Relaxed structures: MgS0.875Se0.125/Zn0.5625Cd0.4375S on GaAs(001)

Each layer is strained to the substrate's lattice, and an alloy is one quasirandom cell.

A superlattice of the two layers (Cd11Mg24S45Se3Zn13), relaxed in r2SCAN:
96
Lattice="7.9917 0 0 0 7.9917 0 0 0 33.6222" pbc="T T T"
Mg 0.085 3.975 0.743
Mg 3.912 3.976 0.722
Mg 0.024 0.02 0.836
Mg 3.973 0.024 0.788
S 2.013 0.006 2.245
S 5.98 0.017 2.196
S 2.006 3.994 2.232
Se 5.987 3.975 2.175
Mg 2.01 2.001 3.642
Mg 2.006 5.995 3.635
Mg 5.989 6.047 3.648
Mg 5.985 1.942 3.679
S 0.01 1.992 5.041
S 0.004 6.002 5.046
S 3.989 1.993 5.073
S 3.996 6.001 5.061
Mg 0.006 0.01 6.448
Mg 0 3.989 6.436
Mg 4.002 4 6.462
Mg 3.995 7.99 6.474
S 1.99 0.016 7.857
S 6.008 0.017 7.861
S 1.99 3.982 7.854
S 6.007 3.982 7.858
Mg 1.947 5.999 9.223
Mg 6.053 5.994 9.234
Mg 2.003 1.995 9.284
Mg 5.995 2.002 9.296
S 0.01 1.996 10.694
S 3.993 1.987 10.711
S 0.01 6.001 10.69
Se 3.994 6.008 10.708
Mg -0.001 0 12.108
Mg 0.056 4 12.087
Mg 4.005 0.059 12.211
Mg 3.946 3.94 12.161
S 1.962 0.007 13.554
S 1.978 3.994 13.59
Se 6.02 4.004 13.615
S 6.037 7.99 13.577
Mg 1.956 1.983 14.975
Mg 1.97 6.013 14.977
Mg 6.037 1.926 15.053
Mg 6.031 6.073 15.087
S 3.974 1.889 16.325
S 3.961 6.107 16.371
S 0.025 2.005 16.467
S 0.047 5.987 16.498
Zn 0.032 0.017 17.741
Zn 3.962 0.024 17.717
Zn 0.027 3.974 17.782
Cd 3.964 3.98 17.752
S 5.984 0.004 18.923
S 2.004 0.092 19.037
S 6.101 4.002 19.108
S 1.889 3.88 19.212
Zn 1.973 1.918 20.506
Cd 1.982 6.044 20.537
Cd 6.004 6.069 20.549
Cd 5.998 1.935 20.552
S 0.126 1.856 21.937
S 3.855 1.876 21.913
S 0 6.104 22.094
S 3.99 6.105 22.071
Zn 0.033 0.033 23.396
Zn 3.945 0.042 23.387
Cd 0.047 3.933 23.381
Cd 3.944 3.943 23.383
S 5.995 0.129 24.6
S 1.978 0.007 24.734
S 5.992 3.872 24.843
S 1.995 4 24.979
Zn 1.974 1.935 26.108
Zn 6.018 1.924 26.101
Zn 1.972 6.07 26.114
Cd 6.022 6.068 26.101
S 3.996 1.854 27.312
S 0 1.967 27.411
S 3.876 6.125 27.445
S 0.123 6.009 27.542
Zn 0.039 3.949 28.731
Cd 3.949 3.946 28.722
Zn 0.032 0.035 28.761
Zn 3.961 0.04 28.764
S 5.992 0.01 29.961
S 6.106 3.993 30.036
S 1.995 0.14 30.08
S 1.879 3.865 30.175
Zn 1.969 1.969 31.548
Cd 1.979 6.03 31.49
Cd 6.013 6.021 31.529
Cd 6.011 1.98 31.553
S 3.872 1.984 32.931
S 0.117 1.964 32.985
S 3.983 6.011 33.03
S 0.013 6.022 33.078
